Relaxed structures: CdHf on amorphous HfO2

The learned potential PET-MAD made the oxide and the electrode by melting and quenching. DFT then relaxed the atoms toward forces of 0.1 eV/Å.

A periodic stack of oxide and electrode (Cd28Hf69O84), relaxed in r2SCAN:
181
Lattice="10.5 0 0 0 10.5 0 0 0 25.9117" pbc="T T T"
Hf 1.981 10.465 0.036
O 0.083 9.41 0.122
O 8.935 2.443 0.176
Hf 4.078 5.197 0.249
Hf 5.512 10.083 0.31
O 7.118 8.681 0.881
O 1.244 1.671 1.116
Hf 7.051 6.501 1.067
O 0.337 7.154 1.268
O 0.661 4.176 1.611
O 3.464 3.763 1.703
O 5.632 5.239 1.677
O 4.598 8.939 1.675
O 3.246 6.36 1.842
O 9.049 0.121 1.851
O 1.989 9.499 1.867
O 6.107 0.552 2.086
Hf 0.013 8.999 2.2
O 8.687 5.947 2.308
Hf 1.956 2.798 2.634
Hf 0.133 5.713 2.718
Hf 3.29 8.139 2.901
Hf 6.993 9.207 2.917
O 6.675 7.238 3.002
Hf 4.297 4.923 3.263
O 8.927 8.399 3.329
Hf 9.214 1.334 3.55
O 2.95 1.241 3.557
Hf 4.95 1.175 3.619
O 5.401 3.131 3.578
O 1.197 7.336 3.628
O 0.314 2.598 3.831
O 0.161 10.276 3.884
O 2.359 4.375 4.009
O 4.316 6.846 4.179
O 5.313 9.687 4.177
O 8.071 2.824 4.298
O 7.857 0.075 4.387
Hf 8.188 6.668 4.394
O 9.697 5.168 4.501
O 2.572 9.174 4.773
Hf 1.614 0.477 5.259
O 6.695 5.593 5.318
O 4.51 4.504 5.411
O 7.36 8.299 5.432
Hf 6.394 3.471 5.465
O 5.537 1.392 5.614
O 9.813 7.576 5.629
O 9.96 1.284 5.694
Hf 9.658 3.401 5.654
Hf 1.353 7.742 5.659
Hf 9.198 9.554 5.681
Hf 2.561 4.053 6.09
Hf 4.873 6.489 6.083
Hf 6.135 9.825 6.079
O 2.734 2.03 6.152
O 2.736 6.321 6.249
O 0.682 9.565 6.427
O 0.695 4.142 6.626
O 8.015 3.636 6.797
O 4.999 8.316 6.972
O 7.923 10.214 7.145
Hf 4.594 1.642 7.611
Hf 6.966 3.415 8.584
Cd 1.249 5.811 8.579
Cd 4.161 4.343 8.694
Hf 4.654 9.194 8.847
Hf 7.189 0.438 8.932
Cd 2.164 0.515 9.03
Cd 0.68 8.548 9.091
Cd 9.076 5.387 9.498
Cd 6.055 6.179 9.496
Cd 9.644 2.397 9.604
Cd 1.891 3.218 9.92
Hf 8.061 8.286 10.06
Cd 3.311 6.582 10.433
Cd 4.545 1.41 10.825
Cd 9.858 10.416 10.983
Cd 2.68 9.271 11.245
Cd 0.136 7.01 11.462
Cd 7.348 2.965 11.57
Hf 5.501 8.019 11.806
Cd 6.859 0.131 11.909
Hf 7.76 6.092 12.009
Cd 10.021 3.849 12.082
Cd 2.23 4.69 12.338
Hf 1.569 1.469 12.383
Hf 5.21 4.801 12.78
Cd 8.318 8.641 13.159
Hf 0.656 9.295 13.514
Cd 3.034 7.23 13.585
Hf 3.83 10.148 13.778
Hf 9.199 1.169 13.944
Hf 6.184 1.917 14.145
Cd 3.451 2.778 14.169
Cd 0.281 6.197 14.209
Hf 8.08 4.255 14.332
Cd 0.651 3.486 14.725
Hf 5.875 6.939 14.681
Hf 1.539 0.738 15.422
Hf 6.746 9.728 15.418
Hf 8.614 7.305 15.811
Hf 5.548 4.288 15.854
Cd 3.239 6 16.259
Hf 1.07 8.256 16.291
Hf 4.6 1.127 16.54
Hf 7.516 1.973 16.7
Cd 4.087 8.848 16.673
Cd 2.678 3.271 17.003
Hf 9.42 10.201 17.023
Cd 10.351 2.499 17.255
Cd 8.193 4.822 17.356
Hf 0.545 5.41 17.776
Hf 6.25 7.051 18.09
O 5.999 1.738 18.261
Hf 2.001 10.438 18.326
Hf 9.383 7.712 18.508
Cd 2.616 7.369 18.663
O 8.629 9.773 19.082
Hf 6.661 10.482 19.294
Hf 4.346 2.265 19.445
O 6.066 8.603 19.571
O 0.531 4.757 19.718
O 7.858 6.791 19.677
O 5.385 6.101 19.843
O 3.1 3.829 19.947
O 2.573 1.323 19.957
Hf 1.167 2.878 19.976
Hf 10.139 10.229 20.293
O 4.926 0.51 20.538
O 1.637 9.62 20.513
Hf 9.39 5.637 20.604
O 8.439 3.951 20.712
O 10.172 1.682 20.761
O 5.521 3.429 20.753
O 10.059 7.982 20.812
O 7.389 0.926 21.028
Hf 4.199 5.072 21.121
Hf 6.544 7.316 21.157
Hf 1.601 7.674 21.431
Hf 3.265 10.442 21.465
Hf 7.172 2.842 21.674
O 2.51 5.956 21.889
O 1.281 3.063 22.032
O 7.327 8.979 22.042
O 8.181 6.55 22.307
O 3.315 8.591 22.252
O 0.021 5.601 22.356
O 10.092 10.211 22.351
O 5.149 6.612 22.482
Hf 10.365 1.716 22.825
O 3.719 3.949 22.866
Hf 9.236 8.369 22.921
O 2.898 0.977 23.051
Hf 6.935 0.1 23.205
O 8.36 1.694 23.332
O 5.795 1.888 23.276
O 7.414 4.094 23.302
Hf 1.69 4.651 23.275
O 0.793 8.018 23.258
O 10.098 3.502 23.861
Hf 9.014 5.354 23.892
Hf 4.221 7.677 24.002
Hf 3.958 2.379 24.094
O 5.434 9.388 24.213
O 8.413 9.677 24.256
O 9.332 7.234 24.625
O 2.842 6.167 24.678
O 0.386 1.099 24.761
O 2.268 3.334 24.907
Hf 7.147 3.058 24.993
O 0.466 5.333 25.018
O 2.621 8.707 25.123
Hf 0.91 7.352 25.226
O 6.96 0.888 25.412
O 5.202 3.559 25.365
O 5.331 6.717 25.479
O 7.847 4.979 25.639
Hf 9.053 0.405 25.734
O 3.857 0.789 25.737
Hf 0.374 3.183 25.769

A periodic stack of oxide and electrode (Cd28Hf69O84), relaxed in r2SCAN:
181
Lattice="10.5 0 0 0 10.5 0 0 0 25.9878" pbc="T T T"
O 7.07 9.299 0.106
O 9.675 8.416 0.191
O 0.906 1.341 0.317
Hf 5.635 3.704 0.382
Hf 7.086 0.804 0.452
O 5.098 1.579 0.497
O 7.406 2.822 0.478
O 1.167 6.124 0.746
O 4.07 9.07 0.946
Hf 2.894 7.345 1.07
O 7.402 7.086 1.613
O 9.814 3.627 1.709
O 4.684 6.654 1.739
Hf 5.861 8.504 1.669
O 8.642 1.032 1.765
O 4.239 3.555 1.898
O 2.845 0.73 2.006
O 6.45 4.589 2.08
Hf 10.21 8.593 2.118
Hf 0.315 1.774 2.2
O 1.779 8.554 2.177
O 6.203 10.499 2.217
Hf 0.564 5.074 2.397
Hf 4.659 1.521 2.648
Hf 7.984 3.363 2.622
O 1.583 3.292 2.782
O 9.874 6.715 2.764
O 0.302 10.392 2.831
O 2.505 6.04 2.859
Hf 4.571 5.159 3.1
O 8.488 8.975 3.106
O 6.612 2.101 3.434
Hf 7.799 6.896 3.634
Hf 7.908 0.352 3.715
O 6.099 8.218 3.711
Hf 2.226 9.953 3.696
O 9.282 1.978 3.947
O 8.571 4.867 3.963
O 4.199 0.147 4.127
O 4.087 2.678 4.312
O 1.521 1.364 4.444
O 6.089 5.679 4.363
O 0.799 4.98 4.505
O 3.325 8.265 4.571
O 0.842 8.508 4.573
Hf 2.301 3.398 4.732
Hf 2.005 6.733 4.849
O 3.483 5.196 5.067
O 6.501 0.122 5.414
O 8.731 7.284 5.373
Hf 5.04 8.903 5.421
O 8.989 10.319 5.471
Hf 10.4 1.384 5.74
Hf 9.503 5.267 5.787
Hf 4.921 1.483 5.934
O 9.867 3.363 6.339
Hf 5.754 5.311 6.283
Hf 10.155 8.52 6.281
O 0.603 6.637 6.36
O 5.327 3.401 6.532
O 5.196 7.266 6.559
O 7.663 5.184 6.698
O 0.771 10.227 6.696
O 4.17 10.244 6.662
Hf 7.81 0.095 7.232
Cd 2.026 2.441 7.748
Hf 9.321 2.821 8.275
Cd 6.314 2.188 8.463
Hf 0.014 0.055 8.589
Cd 5.963 8.307 8.666
Cd 4.185 0.316 8.945
Cd 8.505 5.916 8.903
Cd 0.455 7.525 9.547
Cd 8.43 8.876 9.787
Cd 3.869 2.982 9.936
Cd 1.789 4.932 10.23
Cd 3.929 6.919 10.386
Hf 8.433 1.318 10.569
Hf 0.792 2.085 10.633
Cd 6.667 3.896 10.575
Cd 2.339 9.407 10.569
Hf 9.537 4.452 11.187
Cd 6.662 6.672 11.191
Cd 5.097 9.5 11.557
Cd 9.169 7.315 12.339
Hf 4.137 4.634 12.394
Hf 0.221 10.047 12.414
Hf 3.109 1.038 12.512
Hf 1.708 6.942 12.476
Cd 6.051 1.992 12.648
Cd 7.682 9.873 12.679
Hf 1.553 3.477 13.201
Hf 9.325 2.229 13.253
Hf 7.267 4.736 13.434
Hf 4.771 7.217 13.525
Cd 10.07 5.21 14.314
Hf 2.649 9.118 14.273
Hf 3.944 2.761 14.73
Hf 5.304 10.309 14.703
Cd 7.378 7.785 14.762
Hf 1.221 1.11 14.939
Hf 0.05 8.024 14.989
Hf 2.611 5.764 15.103
Cd 8.882 0.03 15.218
Cd 7.042 2.392 15.401
Hf 5.486 5.245 15.83
Hf 9.659 2.916 16.549
Hf 4.751 7.921 16.468
Cd 8.266 5.806 16.555
Cd 3.448 0.144 17.032
Cd 0.524 5.579 17.136
Hf 2.11 3.005 17.285
Hf 7.157 9.533 17.273
Cd 5.079 2.572 17.414
Cd 1.99 8.069 17.415
Cd 0.381 10.495 17.561
Hf 3.522 5.517 18.22
Cd 9.518 8.075 18.243
O 9.219 2.757 18.582
O 6.9 0.304 18.768
Hf 6.402 6.882 18.754
O 2.089 2.86 19.318
Hf 8.92 4.813 19.266
Hf 7.7 1.853 19.708
O 5.47 2.325 19.729
O 5.035 5.289 19.833
Hf 3.537 1.451 20.018
O 2.463 5.866 20.05
O 7.936 6.352 20.125
O 7.465 3.796 20.224
O 5.423 7.776 20.324
O 0.046 4.469 20.418
Hf 6.082 9.698 20.364
O 1.566 0.655 20.513
Hf 0.563 2.453 20.649
O 10.307 7.553 20.636
O 4.256 10.271 20.674
O 9.259 1.741 21.146
Hf 5.619 3.794 21.149
Hf 4.003 6.723 21.13
Hf 0.816 9.362 21.14
O 6.963 0.874 21.362
Hf 0.885 6.054 21.381
O 2.309 7.939 21.606
O 3.91 2.673 21.71
Hf 8.395 7.545 21.82
O 6.8 8.919 22.141
O 9.559 9.323 22.156
O 4.427 5.068 22.358
O 1.248 2.647 22.475
O 9.495 5.821 22.462
O 6.909 3.277 22.808
O 6.895 6.106 22.781
Hf 8.081 1.539 22.943
O 1.943 5.29 22.925
O 4.526 7.659 22.972
O 1.361 9.955 23.003
Hf 3.004 3.522 23.351
Hf 8.232 4.742 23.633
O 0.748 7.511 23.66
Hf 2.732 8.507 23.688
O 9.314 3.049 23.764
O 8.34 8.172 23.979
Hf 6.09 9.194 24.02
Hf 5.226 5.981 24.058
O 9.571 0.622 24.228
Hf 10.191 9.195 24.22
O 6.859 0.609 24.302
Hf 0.576 2.063 24.424
O 4.185 9.852 24.375
O 2.722 1.757 24.472
O 4.358 4.23 24.819
Hf 0.925 5.813 24.773
O 1.301 3.875 24.881
O 3.012 6.845 25.023
O 9.374 5.723 25.131
O 6.814 5.159 25.199
O 5.925 7.504 25.198
O 1.751 9.326 25.409
Hf 7.997 7.145 25.709
Hf 2.981 0.331 25.934

A periodic stack of oxide and electrode (Cd28Hf69O84), relaxed in r2SCAN:
181
Lattice="10.5 0 0 0 10.5 0 0 0 25.8301" pbc="T T T"
O 1.195 0.913 0.117
Hf 2.932 10.333 0.104
Hf 3.427 7.262 0.218
O 6.083 0.842 0.296
Hf 1.153 4.698 0.385
Hf 6.529 9.342 0.525
O 7.116 5.252 0.817
O 9.779 5.749 0.879
Hf 0.029 7.747 0.881
O 7.94 7.84 1.109
O 8.063 2.382 1.216
O 10.424 3.355 1.296
O 1.726 6.503 1.289
Hf 10.169 1.324 1.395
O 2.872 8.8 1.524
O 4.895 2.931 1.572
O 4.432 6.189 1.646
O 10.129 9.684 1.613
O 3.628 0.646 1.814
Hf 8.677 4.303 1.86
O 2.456 4.029 2.032
Hf 6.327 6.851 2.205
O 5.446 8.692 2.18
Hf 6.28 1.554 2.288
O 7.363 10.363 2.267
O 1.278 1.529 2.675
Hf 3.219 2.329 2.917
O 10.233 7.636 3.105
O 7.482 5.39 3.232
Hf 3.301 5.559 3.151
Hf 8.891 9.446 3.242
Hf 3.84 9.496 3.16
O 9.406 1.085 3.471
O 7.134 2.856 3.641
O 4.917 0.859 3.828
O 9.786 4.634 3.783
O 7.64 7.947 3.766
O 2.819 7.434 3.865
O 4.393 3.808 4.045
O 5.158 6.262 4.065
Hf 8.885 6.488 4.324
O 2.158 9.895 4.262
Hf 0.815 0.891 4.561
Hf 6.257 4.533 4.71
O 2.422 2.282 4.802
Hf 1.202 8.135 4.908
O 10.201 9.581 4.871
O 2.4 5.115 5.039
O 4.639 8.964 5.021
O 7.271 0.265 5.2
Hf 8.29 1.937 5.153
O 10.255 2.466 5.512
Hf 0.507 4.514 5.492
O 0.021 6.517 5.553
O 7.622 5.913 5.797
Hf 4.221 7.096 5.816
Hf 5.441 0.065 5.892
O 7.284 3.418 6.114
Hf 3.481 3.561 6.12
O 5.031 5.064 6.374
O 4.75 1.941 6.529
O 2.395 7.716 6.521
O 1.641 3.609 7.068
O 9.821 4.356 7.164
Cd 2.059 0.349 7.404
Hf 7.983 4.865 7.48
Hf 10.407 2.334 7.71
Cd 8.461 0.038 7.819
Cd 5.799 8.253 7.969
Hf 4.72 2.034 8.586
Hf 4.92 5.378 8.575
Hf 2.649 7.15 8.614
Cd 0.193 9.093 8.812
Hf 2.32 3.879 9.09
Cd 3.927 9.876 9.179
Cd 7.61 2.42 9.256
Cd 8.145 7.727 9.26
Cd 6.662 10.371 10.029
Hf 1.567 1.058 10.238
Hf 7.375 5.18 10.495
Hf 10.481 6.395 10.536
Cd 9.975 3.346 10.56
Cd 4.711 3.708 11.053
Hf 5.208 7.878 11.062
Hf 2.104 8.626 11.144
Hf 2.822 5.919 11.507
Hf 9.59 9.802 11.454
Hf 4.212 0.846 11.833
Cd 7.181 2.685 12.249
Hf 1.948 3.028 12.293
Cd 8.131 7.412 12.422
Cd 6.768 10.118 12.858
Cd 5.76 5.743 13.014
Hf 9.489 4.814 13.093
Cd 9.827 1.857 13.194
Hf 0.57 7.55 13.294
Hf 1.504 10.449 13.282
Hf 3.522 7.936 13.928
Hf 4.663 3.147 13.991
Cd 2.125 5.062 14.362
Hf 9.203 9.68 14.62
Hf 4.379 0.118 14.834
Hf 6.376 7.96 14.878
Cd 7.364 1.682 14.977
Hf 1.979 2.108 15.238
Cd 7.321 4.553 15.28
Cd 9.22 6.709 15.431
Cd 4.592 5.645 15.943
Hf 1.657 9.553 15.99
Cd 10.411 4.142 16.1
Cd 9.941 1.34 16.512
Cd 5.271 2.725 16.748
Cd 1.813 6.651 16.699
Cd 6.706 10.119 16.865
Hf 4.233 8.405 17.197
Cd 6.997 6.883 17.372
Cd 9.473 8.912 17.437
Cd 3.557 0.783 17.749
Hf 2.613 3.738 17.803
O 9.369 4.349 18.983
O 4.277 8.02 19.232
O 3.933 4.43 19.287
O 1.442 3.367 19.488
O 1.267 6.596 19.533
O 6.9 2.656 19.627
O 6.893 6.465 19.629
O 1.191 10.362 19.646
O 9.399 8.548 19.771
Hf 4.941 2.81 20.014
Hf 7.802 4.612 20.082
Hf 0.364 5.016 20.149
Hf 0.892 8.452 20.138
Hf 4.562 6.191 20.223
Hf 1.035 1.596 20.436
Hf 7.579 8.235 20.508
O 6.746 10.117 20.512
Hf 4.439 9.612 20.607
O 3.799 1.2 20.703
O 9.629 1.541 20.854
O 5.753 4.665 21.02
O 9.151 5.776 21.108
Hf 7.649 1.473 21.236
O 5.465 7.844 21.441
O 2.628 8.981 21.398
O 3.304 5.891 21.631
O 7.944 3.489 21.856
O 5.718 2.193 22.018
O 0.448 7.757 22.102
O 0.793 4.827 22.155
O 1.853 1.929 22.262
O 8.274 8.066 22.307
O 4.785 10.048 22.645
Hf 3.908 1.419 22.852
Hf 6.391 4.264 22.951
Hf 9.874 6.186 23.023
O 7.798 0.713 23.148
O 4.122 3.713 23.321
Hf 2.533 5.119 23.321
Hf 1.711 8.772 23.301
O 0.07 10.167 23.358
Hf 5.161 8.083 23.472
O 5.914 6.134 23.704
Hf 8.753 9.426 23.746
O 2.506 0.061 23.824
O 8.266 5.249 23.809
O 3.247 7.309 23.85
Hf 0.849 1.59 24.083
O 0.892 5.914 24.439
O 6.883 8.553 24.422
O 1.593 3.419 24.628
O 6.338 3.224 24.708
O 9.423 7.654 24.728
O 9.601 2.058 24.889
Hf 7.659 1.639 25.04
O 3.829 1.673 24.978
Hf 7.498 6.589 25.196
O 4.471 9.096 25.304
O 3.28 5.157 25.392
O 1.52 8.583 25.37
Hf 4.465 3.441 25.498
O 8.353 10.279 25.552

A periodic stack of oxide and electrode (Cd28Hf69O84), relaxed in r2SCAN:
181
Lattice="10.5 0 0 0 10.5 0 0 0 26.4822" pbc="T T T"
O 4.721 0.101 0.163
Hf 3.249 1.659 0.228
O 1.226 1.285 0.505
Hf 3.642 6.848 0.585
O 8.698 2.905 0.709
Hf 7.47 6.881 0.65
O 7.235 10.026 1.014
O 0.56 4.082 1.166
O 9.286 5.972 1.178
O 5.585 7.494 1.343
O 5.81 2.526 1.445
O 1.731 6.397 1.418
O 0.791 9.245 1.398
O 3.373 8.616 1.542
O 3.121 3.086 1.723
O 6.841 5.09 1.691
Hf 7.611 1.478 1.787
Hf 9.297 9.233 1.785
Hf 5.259 9.534 1.809
Hf 9.207 4.274 2.232
O 3.505 0.585 2.285
O 3.958 5.524 2.312
O 7.923 7.885 2.429
Hf 1.994 4.676 2.601
O 9.011 0.404 2.824
Hf 2.151 9.654 2.821
O 6.136 0.725 3.129
Hf 4.45 2.244 3.226
O 8.089 2.846 3.211
Hf 5.63 5.427 3.379
O 0.205 3.735 3.619
O 10.071 8.599 3.71
O 4.945 9.061 3.796
O 8.74 5.518 3.871
O 1.076 0.488 3.967
O 2.786 3.421 4.212
O 5.797 3.625 4.181
O 1.377 5.842 4.429
Hf 8.232 7.493 4.374
O 2.493 8.393 4.355
O 6.284 6.917 4.557
Hf 1.066 2.323 4.813
Hf 9.625 10.353 4.809
O 4.273 1.165 4.891
O 4.106 5.785 5.046
O 7.801 9.443 5.005
Hf 5.894 10.468 5.097
Hf 7.692 2.899 5.178
Hf 4.303 7.78 5.223
O 9.559 1.815 5.258
Hf 10.084 5.122 5.502
Hf 1.071 7.783 5.708
O 9.592 7.059 5.821
Hf 2.654 4.792 6.048
O 6.851 1.418 6.102
O 0.879 3.706 6.23
O 0.29 9.549 6.221
O 8.471 4.251 6.27
O 5.227 9.089 6.459
O 1.189 6.08 6.906
O 2.924 7.921 6.907
Cd 3.434 1.943 6.966
Cd 1.313 0.249 7.991
Cd 5.92 1.468 8.296
Hf 4.12 9.089 8.269
Hf 2.002 6.74 8.802
Cd 3.881 4.38 8.883
Cd 9.979 8.92 9.092
Cd 6.982 8.124 9.268
Hf 3.19 1.368 9.828
Cd 7.974 0.308 9.864
Cd 0.805 4.016 9.98
Cd 9.731 6.399 10.156
Cd 6.984 5.481 10.379
Cd 8.601 3.228 10.624
Hf 0.222 1.214 10.741
Hf 2.306 9.085 10.684
Hf 4.403 6.84 10.781
Hf 5.762 2.7 10.901
Cd 5.259 10.173 11.208
Hf 3.002 3.695 11.822
Hf 1.732 6.51 11.985
Cd 9.712 9.218 12.044
Cd 6.867 7.931 12.442
Hf 2.389 0.781 12.772
Hf 7.848 1.09 12.756
Cd 9.322 6.479 13.084
Hf 10.074 3.49 13.207
Hf 6.962 4.34 13.236
Hf 3.994 8.653 13.389
Hf 4.939 2.131 13.731
Hf 4.092 5.579 13.725
Cd 10.433 0.829 14.337
Hf 1.18 8.548 14.286
Hf 2.45 3.107 14.733
Hf 1.138 5.635 14.828
Cd 8.736 8.74 14.984
Cd 6.19 7.176 15.166
Cd 6.076 10.214 15.169
Hf 7.721 2.411 15.319
Hf 2.751 0.048 15.603
Hf 8.516 5.341 15.753
Hf 5.662 4.307 15.98
Hf 3.153 7.462 16.225
Cd 0 3.233 16.324
Hf 9.242 0.621 17.016
Cd 3.119 4.647 17.341
Hf 0.435 8.739 17.41
Cd 5.375 1.745 17.486
Cd 7.364 8.937 17.614
Cd 0.536 5.755 17.73
Cd 4.489 9.493 17.906
Cd 1.845 1.719 17.987
Cd 5.429 6.54 18.146
Hf 7.988 3.301 18.163
Cd 8.328 6.465 18.386
O 8.738 1.386 18.891
O 0.55 8.922 19.483
Hf 10.41 0.378 19.931
O 7.602 3.322 20.201
O 0.589 5.376 20.264
Hf 7.121 1.203 20.414
Hf 3.476 2.02 20.529
O 2.931 3.982 20.457
Hf 0.185 7.271 20.639
O 5.764 5.636 20.73
O 8.684 7.252 20.853
O 6.199 9.617 20.87
O 3.214 0.022 21.032
O 8.691 10.282 20.981
O 5.368 1.969 21.146
O 3.387 7.215 21.103
Hf 7.64 5.11 21.213
O 10.131 2.181 21.276
Hf 4.002 5.305 21.503
Hf 4.31 8.937 21.453
Hf 0.819 3.906 21.586
O 0.615 10.379 21.81
Hf 7.597 8.63 21.998
O 2.159 2.227 22.112
O 9.486 4.678 22.34
O 7.519 1.469 22.42
O 0.748 7.451 22.468
Hf 9.513 0.922 22.772
O 6.96 4.097 22.766
O 2.001 4.986 22.93
O 7.311 6.719 22.896
Hf 2.2 0.415 22.987
O 4.427 3.717 22.971
O 5.642 8.595 23.122
O 3.078 8.998 23.177
O 4.303 0.821 23.374
Hf 5.853 2.222 23.357
O 4.125 6.191 23.424
O 8.608 9.541 23.521
Hf 2.227 7.18 23.718
Hf 8.513 4.276 24.103
O 0.479 0.49 24.19
O 9.536 2.522 24.248
Hf 5.86 6.773 24.302
Hf 3.31 4.309 24.545
O 6.455 0.385 24.7
Hf 4.656 9.821 24.729
O 7.026 3.01 24.963
O 2.709 0.098 25.224
O 1.034 8.046 25.249
O 1.993 2.985 25.299
O 10.134 4.847 25.288
O 4.086 7.906 25.349
Hf 7.894 9.752 25.409
O 4.511 2.831 25.538
O 7.314 5.557 25.472
O 2.268 5.896 25.47
O 6.688 8.151 25.548
O 4.788 5.372 25.863
Hf 0.86 10.005 25.901
Hf 0.121 2.783 26.04
O 9.438 0.171 26.406
Hf 6.094 3.887 26.442
Hf 0.346 6.381 26.39
O 9.112 8.09 26.46

A periodic stack of oxide and electrode (Cd28Hf69O84), relaxed in r2SCAN:
181
Lattice="10.5 0 0 0 10.5 0 0 0 26.3597" pbc="T T T"
Hf 2.239 4.598 0.054
Hf 1.273 1.08 0.198
Hf 10.316 8.338 0.416
Hf 7.8 0.934 0.61
O 9.755 1.812 0.624
O 7.86 4.798 0.704
O 5.799 1.787 0.798
O 1.215 9.69 1.036
O 8.921 9.74 1.183
O 8.95 7.149 1.318
O 0.114 4.306 1.366
O 6.396 9.874 1.543
O 6.585 6.941 1.704
O 0.97 7.252 1.712
O 3.89 8.964 1.747
O 5.634 4.244 1.927
O 2.549 5.055 1.952
O 1.315 1.87 2.063
O 7.818 2.313 2.199
Hf 7.868 8.497 2.444
Hf 9.833 2.732 2.583
O 4.02 1.005 2.725
Hf 7.255 5.229 2.696
Hf 2.13 8.665 2.685
Hf 5.637 2.411 2.857
Hf 0.933 5.456 2.959
Hf 5.109 9.885 3.241
O 9.159 4.597 3.391
Hf 2.356 1.808 3.729
O 1.443 10.286 3.651
O 1.075 3.494 3.899
O 9.199 9.043 3.943
O 4.022 3.028 4.087
O 1.619 7.182 4.095
O 6.547 8.777 4.054
O 6.26 0.972 4.179
O 9.34 1.608 4.213
O 7.741 6.592 4.19
O 6.701 3.736 4.348
O 3.76 8.9 4.356
O 4.805 5.919 4.864
Hf 10.362 10.484 4.91
O 0.367 5.361 5.317
Hf 8.797 5.359 5.429
O 1.304 1.545 5.517
Hf 7.569 1.936 5.546
Hf 4.758 4.094 5.622
Hf 7.843 8.524 5.624
Hf 4.469 7.6 5.718
Hf 1.008 7.238 6.046
O 8.342 10.48 6.03
O 9.127 3.369 6.125
Hf 0.929 3.473 6.095
O 9.326 7.228 6.132
O 0.672 9.189 6.183
O 2.805 4.033 6.262
O 5.777 2.531 6.551
O 6.16 8.124 6.64
O 2.859 7.26 6.769
Cd 6.753 5.711 7.775
Hf 8.779 3.668 8.262
Cd 1.3 9.431 8.325
Cd 8.208 0.577 8.449
Cd 2.713 4.851 8.503
Hf 5.932 2.95 8.573
Cd 9.777 6.619 8.615
Cd 3.859 0.527 8.764
Cd 0.699 1.817 8.953
Cd 6.949 8.244 9.362
Cd 4.97 5.68 10.006
Hf 0.309 4.33 10.339
Hf 1.657 7.287 10.489
Hf 9.621 9.128 10.462
Hf 6.032 0.707 10.684
Hf 3.358 2.896 10.674
Hf 8.019 5.592 10.761
Hf 1.876 10.413 10.911
Hf 8.84 1.905 11.015
Hf 4.39 8.608 11.18
Hf 6.193 3.413 11.888
Hf 7.374 8.995 12.371
Hf 1.14 2.221 12.653
Cd 4.353 6.083 12.755
Hf 9.834 7.238 12.796
Hf 4.009 0.728 12.891
Cd 1.502 5.246 12.857
Hf 9.106 3.884 13.193
Hf 2.198 8.612 13.174
Hf 9.878 10.346 13.34
Hf 7.068 1.13 13.571
Cd 7.086 6.277 13.585
Cd 3.702 3.421 14.034
Hf 5.033 8.734 14.243
Cd 6.452 3.745 14.995
Hf 2.008 0.571 15.143
Cd 2.662 6.413 15.192
Hf 7.906 8.988 15.293
Hf 0.965 3.574 15.428
Cd 9.431 5.944 15.44
Cd 9.119 1.868 15.536
Cd 0.373 8.42 15.639
Cd 5.018 0.627 15.986
Cd 5.847 6.702 16.201
Cd 3.236 8.787 16.717
Cd 3.77 4.686 17.098
Cd 10.456 0.143 17.316
Cd 7.527 0.428 17.517
Cd 2.611 2.114 17.523
Cd 8.478 4.204 17.483
Cd 0.897 5.586 17.545
Cd 5.738 2.75 17.795
Hf 8.326 7.366 17.927
Hf 5.779 8.646 18.471
Hf 6.057 5.609 18.921
O 2.808 1.589 19.834
O 0.672 6.059 19.753
O 8.933 8.116 19.752
O 5.213 7.147 20.031
O 9.402 3.633 20.092
O 7.486 1.315 20.231
Hf 2.063 10.297 20.244
O 6.682 9.31 20.34
O 0.089 9.878 20.284
Hf 7.512 3.318 20.396
O 2.189 8.242 20.459
O 4.143 9.83 20.451
O 5.322 2.686 20.731
Hf 0.201 7.731 20.736
Hf 8.607 10.207 20.759
Hf 0.375 4.543 20.999
O 6.747 5.254 20.99
Hf 5.608 0.653 21.079
O 2.673 4.699 21.133
Hf 7.511 7.248 21.082
Hf 3.344 2.787 21.305
Hf 4.046 8.023 21.331
O 1.12 2.66 21.585
O 9.319 6.299 21.693
O 9.336 0.894 22.316
O 8.352 8.85 22.251
O 1.829 10.452 22.279
O 7.738 3.381 22.418
O 4.204 1.257 22.508
O 6.854 0.416 22.616
O 0.414 8.063 22.702
O 0.736 5.234 22.883
O 4.743 5.635 22.892
O 5.199 8.649 22.896
O 2.935 7.394 22.957
Hf 0.511 1.483 23.055
Hf 2.728 5.215 23.124
Hf 6.675 4.961 23.204
O 6.994 6.967 23.186
O 2.997 3.244 23.41
Hf 7.868 1.853 23.779
Hf 9.982 6.568 23.912
Hf 1.798 9.005 23.871
Hf 7.083 9.202 23.856
O 9.763 2.645 24.146
O 5.919 3.077 24.169
Hf 4.642 7.155 24.394
Hf 4.246 1.939 24.479
O 8.433 5.213 24.533
O 0.877 0.199 24.691
O 5.513 0.31 24.824
O 8.079 0.143 24.984
O 3.098 5.871 25.074
O 0.777 7.85 25.098
O 8.733 7.879 25.117
O 3.473 8.727 25.138
O 5.897 5.589 25.292
O 0.345 5.394 25.422
O 6.052 8.242 25.535
O 7.76 2.666 25.706
O 1.29 2.95 25.741
Hf 9.648 3.813 25.866
O 3.252 0.831 25.997
O 3.989 3.499 26.003
Hf 7.468 6.659 26.165
Hf 6.019 3.715 26.342
Hf 4.655 9.849 26.347
